Relaxed structures: In0.4375Ga0.5625As/In0.625Ga0.375As0.75P0.25 on In0.375Al0.625As(001)

Each layer is strained to the substrate's lattice, and an alloy is one quasirandom cell.

Bulk In0.625Ga0.375As0.75P0.25, strained in its (001) plane (12 As, 6 Ga, 10 In and 4 P atoms), relaxed in r2SCAN+rVV10:
32
Lattice="8.235 0 0 0 8.235 0 0 0 11.8453" pbc="T T T"
In 4.174 4.146 0.591
In 8.189 4.151 0.67
In 4.196 8.191 0.654
In 8.159 8.184 0.733
As 2.083 4.114 2.136
As 2.08 0.004 2.195
As 6.158 4.218 2.269
P 6.157 8.118 2.315
In 6.172 2.038 3.714
In 2.064 6.149 3.748
Ga 6.169 6.183 3.71
In 2.063 2.088 3.757
As 4.235 6.101 5.207
As 8.116 6.103 5.208
As 4.133 2.147 5.325
As 8.22 2.145 5.331
Ga 4.163 4.161 6.706
Ga 8.186 4.163 6.726
In 4.19 8.206 6.747
In 8.154 8.204 6.774
As 2.072 4.228 8.061
As 6.159 4.121 8.175
As 2.069 8.136 8.223
P 6.156 0.002 8.332
Ga 6.128 2.04 9.586
In 2.1 2.094 9.62
Ga 2.113 6.153 9.603
Ga 6.128 6.196 9.572
P 4.135 6.176 10.907
As 8.225 6.177 10.899
P 4.243 2.046 11.015
As 8.111 2.043 11.016

A superlattice of the two layers (43 As, 21 Ga, 27 In and 5 P atoms), relaxed in r2SCAN:
96
Lattice="8.235 0 0 0 8.235 0 0 0 35.3419" pbc="T T T"
Ga 4.17 4.157 0.793
In 8.189 4.162 0.793
In 8.206 8.199 0.822
Ga 4.159 8.202 0.864
As 2.165 4.228 2.189
As 6.073 4.12 2.325
As 2.148 8.134 2.258
As 6.097 0.003 2.369
In 2.105 2.088 3.693
Ga 6.124 2.08 3.717
Ga 2.113 6.155 3.682
Ga 6.131 6.161 3.704
As 0.006 6.091 4.996
As 8.131 2.158 5.104
As 4.12 6.174 5.123
As 4.218 2.059 5.233
Ga 4.144 4.152 6.53
Ga 8.194 4.161 6.514
Ga 4.155 8.199 6.538
In 8.204 8.206 6.537
As 2.063 4.121 7.831
As 2.172 0.003 7.931
As 6.156 4.223 7.946
As 6.066 8.133 8.044
In 2.135 2.092 9.468
In 6.118 2.088 9.472
In 2.122 6.149 9.465
Ga 6.117 6.15 9.465
As 8.132 6.163 10.821
As 0.011 2.066 10.938
As 4.226 6.144 11.042
As 4.125 2.078 11.161
Ga 4.159 8.195 12.45
In 8.201 8.194 12.429
Ga 4.154 4.147 12.506
In 8.206 4.153 12.462
As 2.154 8.125 13.85
As 2.148 4.213 13.909
As 6.093 4.113 14
As 6.087 8.231 13.961
Ga 2.102 6.194 15.335
Ga 6.14 6.185 15.339
In 2.092 2.027 15.357
Ga 6.131 2.042 15.35
As -0.001 6.202 16.646
As 4.124 6.201 16.739
As 8.117 2.018 16.764
As 4.227 2.02 16.855
In 4.153 4.149 18.32
In 8.197 4.15 18.25
In 4.195 8.185 18.43
In 8.155 8.184 18.361
As 2.037 4.115 19.802
As 2.037 0.002 19.881
As 6.198 4.22 19.908
P 6.196 8.117 20
In 6.191 2.049 21.369
In 2.04 2.092 21.423
In 2.04 6.144 21.417
Ga 6.186 6.174 21.368
As 4.233 6.098 22.841
As 8.11 6.101 22.879
As 4.133 2.148 22.956
As 8.215 2.147 23.001
Ga 4.163 4.159 24.338
Ga 8.183 4.162 24.377
In 4.189 8.205 24.383
In 8.153 8.204 24.429
As 2.07 4.225 25.686
As 6.157 4.121 25.803
As 2.069 8.135 25.865
P 6.154 0.003 25.971
Ga 6.132 2.047 27.211
In 2.089 2.102 27.246
Ga 2.106 6.14 27.229
Ga 6.13 6.189 27.196
P 4.133 6.161 28.506
As 8.222 6.158 28.534
P 4.24 2.062 28.613
As 8.106 2.064 28.652
In 4.178 4.148 30.047
In 4.19 8.193 30.048
In 8.178 4.153 30.188
In 8.157 8.186 30.181
As 2.103 0.003 31.592
As 2.11 4.114 31.613
P 6.122 8.124 31.709
As 6.119 4.222 31.768
Ga 6.119 6.239 33.147
In 6.118 1.997 33.154
In 2.13 2.052 33.186
In 2.122 6.185 33.177
As 8.125 6.195 34.522
As 8.233 2.051 34.643
As 4.236 6.205 34.736
As 4.136 2.039 34.857
